Relaxed surfaces of Ba4OF6 (P-42m)

Miller indices refer to the conventional cell with roughly a = 6.2 Å, c = 6.2 Å. A slab's termination, or an adsorbate's site, needn't be the most stable one. Unless it was free, the lattice is the bulk crystal's, which may come from another functional.

A (111) slab (12 Ba, 18 F and 3 O atoms), relaxed in r2SCAN with the first 11 atoms held:
33
Lattice="8.6884 0 0 4.2119 7.5992 0 0 0 24.7088" pbc="T T F"
F 6.715 1.396 11.464
F 4.476 5.196 11.464
F 8.821 5.196 11.464
Ba 4.614 2.718 12.284
Ba 11.072 6.522 12.297
Ba 8.815 2.625 12.418
Ba 6.569 6.438 12.418
O 0.264 0.156 13.245
F 4.609 0.156 13.245
F 2.37 3.955 13.245
F 6.715 3.955 13.245
F 10.885 4.026 7.782
F 8.798 7.568 7.782
F 0.183 0.108 7.899
Ba 2.486 1.464 8.445
Ba 6.609 1.301 8.884
Ba 4.342 5.15 8.884
Ba 8.869 5.224 8.932
O 4.517 2.661 9.434
F 8.856 2.67 9.538
F 6.629 6.451 9.538
F 10.939 6.444 9.685
F 4.596 2.708 14.827
F 8.945 2.684 14.932
F 6.684 6.523 14.932
Ba 0.356 0.21 15.808
Ba 6.951 4.095 15.95
Ba 4.564 0.188 15.999
Ba 2.377 3.9 15.999
O 9.143 5.386 16.274
F 6.83 1.384 16.541
F 4.521 5.303 16.541
F 2.387 1.406 16.838

A (212) slab (20 Ba, 30 F and 5 O atoms), relaxed in r2SCAN with the first 19 atoms held:
55
Lattice="8.6884 0 0 4.2119 13.2071 0 0 0 26.052" pbc="T T F"
Ba 4.614 5.242 11.409
Ba 8.815 5.189 11.564
F 0.264 0.09 12.001
F 4.609 0.09 12.001
F 2.37 6.693 12.001
F 6.715 6.693 12.001
Ba 6.86 1.592 12.445
Ba 2.357 1.543 12.585
F 4.609 3.035 13.026
O 8.953 3.035 13.026
F 6.715 9.638 13.026
Ba 4.614 11.132 13.46
Ba 8.815 11.078 13.614
F 4.609 5.979 14.051
F 8.953 5.979 14.051
F 6.715 12.583 14.051
F 11.059 12.583 14.051
Ba 6.86 7.481 14.496
Ba 11.045 7.433 14.636
F 4.585 1.166 7.746
F 8.69 1.261 7.949
Ba 2.357 2.615 8.35
Ba 6.456 2.91 8.611
F 10.838 11.005 8.805
F 9.016 3.97 9.199
O 4.178 3.651 9.48
Ba 8.883 12.547 9.547
Ba 4.237 12.404 9.558
F 4.582 7.392 9.798
F 2.343 0.422 9.869
F 6.702 0.741 10.028
F 8.782 7.553 10.002
Ba 11.105 8.774 10.217
Ba 6.559 8.821 10.596
F 6.737 3.77 10.987
O 4.381 10.279 11.027
F 8.844 10.355 11.007
F 2.477 2.359 15
F 4.464 9.003 15.001
O 9.103 8.989 14.966
Ba 9.018 3.792 15.416
Ba 4.574 3.848 15.599
F 6.82 5.109 15.863
F 2.397 5.192 16.026
F 8.702 11.737 16.283
F 4.825 11.754 16.27
Ba 2.706 0.421 16.526
O 4.914 1.555 16.614
Ba 6.782 0.054 16.671
F 8.923 1.543 16.849
F 11.209 8.113 17.225
F 6.688 8.547 17.214
Ba 9.061 9.454 17.316
Ba 4.446 9.624 17.468
F 11.065 11.022 18.126

A (221) slab (20 Ba, 30 F and 5 O atoms), relaxed in r2SCAN with the first 19 atoms held:
55
Lattice="8.8196 0 0 4.4098 12.8774 0 0 0 26.158" pbc="T T F"
Ba 2.213 2.855 11.562
Ba 6.607 2.855 11.562
O 4.41 4.173 12.043
F 8.82 4.173 12.043
F 6.615 10.612 12.043
F 11.025 10.612 12.043
Ba 4.41 11.928 12.531
Ba 8.82 11.934 12.517
F 2.205 0.577 13.079
F 6.615 0.577 13.079
F 8.82 7.015 13.079
Ba 6.607 8.538 13.634
Ba 11.032 8.538 13.634
F 2.205 3.418 14.115
F 6.615 3.418 14.115
O 4.41 9.857 14.115
F 8.82 9.857 14.115
Ba 4.41 4.74 14.588
Ba 8.82 4.735 14.603
F 6.369 11.851 7.784
F 11.27 11.851 7.784
Ba 8.82 12.824 8.302
Ba 8.82 0.525 8.613
F 4.41 8.344 8.918
F 2.525 1.354 9.373
F 6.294 1.354 9.373
Ba 6.508 9.873 9.538
Ba 11.131 9.873 9.538
O 8.82 10.879 9.724
F 2.04 4.923 9.844
F 6.78 4.923 9.844
F 4.41 11.305 10.027
Ba 4.41 5.991 10.292
Ba 8.82 6.264 10.675
F 8.82 1.343 10.959
F 6.553 7.651 11.015
F 11.087 7.651 11.015
F 8.82 12.604 14.993
F 2.213 6.304 15.079
F 6.606 6.304 15.079
Ba 2.218 1.367 15.716
Ba 6.602 1.367 15.716
O 8.82 2.429 15.825
F 4.41 2.677 16.106
F 6.601 9.168 16.123
F 11.039 9.168 16.123
Ba 4.41 10.53 16.569
Ba 8.82 10.454 16.753
F 6.546 11.962 17.007
F 11.094 11.962 17.007
F 4.41 5.716 17.089
Ba 6.558 7.146 17.632
Ba 11.082 7.146 17.632
O 8.82 7.992 17.803
F 4.41 8.547 18.224
